Trigonal V2Cu2C from first principles

V2Cu2C was derived from V2Pd2C (R-3m; itself a constructed crystal) by replacing Pd by Cu.

How was it computed?
Our DFT code relaxed the cell in r2SCAN, with our DFT code's soft PAW datasets, plane waves to 500 eV, Gaussian smearing of 0.1 eV. A copy was also relaxed with the hybrid HSE06 (our DFT code).

Computing times, on virtual CPUs of a shared AMD EPYC server
Method | k-points | One run
r2SCAN (our DFT code) | 14×14×14 | 96 s on 1 CPU
rMS-RPBEl (VASP) | 14×14×14 | not given
r2SCAN+D3(BJ)-ATM (our DFT code) | 14×14×14 | 33 s on 1 CPU
HSE06 (our DFT code) | 11×11×11 | 34 s on 8 CPUs
One run is the wall time to compute the 5-atom cell from scratch, at fixed geometry with those k-points, plus any analysis of its bands, orbitals and charges, which differs between methods.

The formation energy's elemental references include diamond-cubic C. The plasma energy is the unscreened one, from the bands' slopes on the Fermi surface, which was sampled on a fine grid of its own, and not on the k-mesh. It is not the plasmon's energy, which is shifted by transitions between bands. Among metals that have been measured, Drude fits to optical data mostly come within 10% of such values for simple and noble metals. They are up to about 40% lower for transition metals and their compounds, and lower still for strongly correlated ones. The mean over directions is a root mean square. The product ρλ of resistivity and mean free path follows from the Fermi surface alone, which was sampled on a fine grid of its own, and not on the k-mesh. It assumes one mean free path λ for all electrons, and gives neither ρ nor λ by itself. The smaller it is, the less resistivity a thin film's or wire's surfaces add. As a guide to real films it is rough: among metals that have been measured, fits to resistivity against thickness match it for some, and are larger for most, at times tenfold. The mean over directions is a harmonic one. HSE06 tends to make a metal's bands too wide and its moments too large, so a GGA is often nearer to measurement.

Where are the atoms?
The crystal is trigonal (R-3m). Its primitive cell in POSCAR format:
V2Cu2C
1.0
2.8344 0 0
-1.4172 -2.4547 0
0 1.6365 -8.2681
C V Cu
1 2 2
Direct
0 0 0
0.6212 0.2423 0.8635
0.3788 0.7577 0.1365
0.8716 0.7431 0.6147
0.1284 0.2569 0.3853

What does the calculation predict?
Formation energy (eV/atom): r2SCAN gives −0.176, HSE06 gives −0.196
Volume per atom (Å³): r2SCAN gives 11.51, HSE06 gives 11.58
Drude plasma energy (mean over directions), in eV: r2SCAN gives 3.51
Resistivity times mean free path, ρλ (mean over directions), in 10⁻¹⁶ Ω m²: r2SCAN gives 11.4

It has no band gap in r2SCAN, and the states at the Fermi level are mainly V d. It has none in HSE06 either.

What is known of its stability?
At 0 K, PBEsol in our DFT code finds an imaginary vibration in a supercell of 625 atoms, which may only come from too few k-points.